Relaxed surfaces of Na2CuP (Cmcm)

Miller indices refer to the conventional cell with roughly a = 8.7 Å, b = 7.0 Å, c = 5.3 Å. A slab's termination, or an adsorbate's site, needn't be the most stable one. Unless it was free, the lattice is the bulk crystal's, which may come from another functional.

A (100) slab with H added as an adsorbate (Cu4HNa8P4, net moment 1 μB), relaxed in r2SCAN with the first 8 atoms held:
17
Lattice="5.1863 0 0 0 6.9283 0 0 0 22.1201" pbc="T T F"
Na 3.89 2.326 6.304
Na 1.297 4.602 6.304
Cu 0 0 7.633
Cu 2.593 0 7.633
P 1.297 1.809 7.607
P 3.89 5.119 7.607
Na 3.89 2.499 9.202
Na 1.297 4.43 9.202
Na 1.282 0.969 10.44
Na 3.904 5.958 10.442
Cu 2.597 3.467 11.894
P 3.867 1.648 11.963
P 1.319 5.279 11.969
Cu 0.008 3.455 12.371
Na 1.307 1.216 13.421
Na 3.888 5.703 13.418
H 0.048 3.418 13.955

A (100) slab with H added as an adsorbate (Cu4HNa8P4, net moment 0.5 μB), relaxed in r2SCAN with the first 8 atoms held:
17
Lattice="5.1863 0 0 0 6.9283 0 0 0 22.1201" pbc="T T F"
Na 3.89 2.326 6.304
Na 1.297 4.602 6.304
Cu 0 0 7.633
Cu 2.593 0 7.633
P 1.297 1.809 7.607
P 3.89 5.119 7.607
Na 3.89 2.499 9.202
Na 1.297 4.43 9.202
Na 1.297 0.896 10.365
Na 3.891 5.963 10.43
H 1.298 2.621 11.692
P 3.89 1.686 12.017
Cu 2.612 3.527 11.971
Cu 5.169 3.526 11.971
P 1.297 5.4 12.033
Na 1.297 1.139 13.315
Na 3.89 5.858 13.302

A (100) slab with H added as an adsorbate (Cu4HNa8P4, net moment 0.8 μB), relaxed in r2SCAN with the first 8 atoms held:
17
Lattice="5.1863 0 0 0 6.9283 0 0 0 22.1201" pbc="T T F"
Na 3.89 2.326 6.304
Na 1.297 4.602 6.304
Cu 0 0 7.633
Cu 2.593 0 7.633
P 1.297 1.809 7.607
P 3.89 5.119 7.607
Na 3.89 2.499 9.202
Na 1.297 4.43 9.202
Na 3.89 6.047 10.418
Na 1.297 1.101 10.554
P 1.298 5.33 11.906
P 3.891 1.744 12.033
Cu 2.622 3.549 11.988
Cu 5.16 3.549 11.988
H 1.298 5.977 13.222
Na 3.892 5.988 13.513
Na 1.299 1.643 13.772
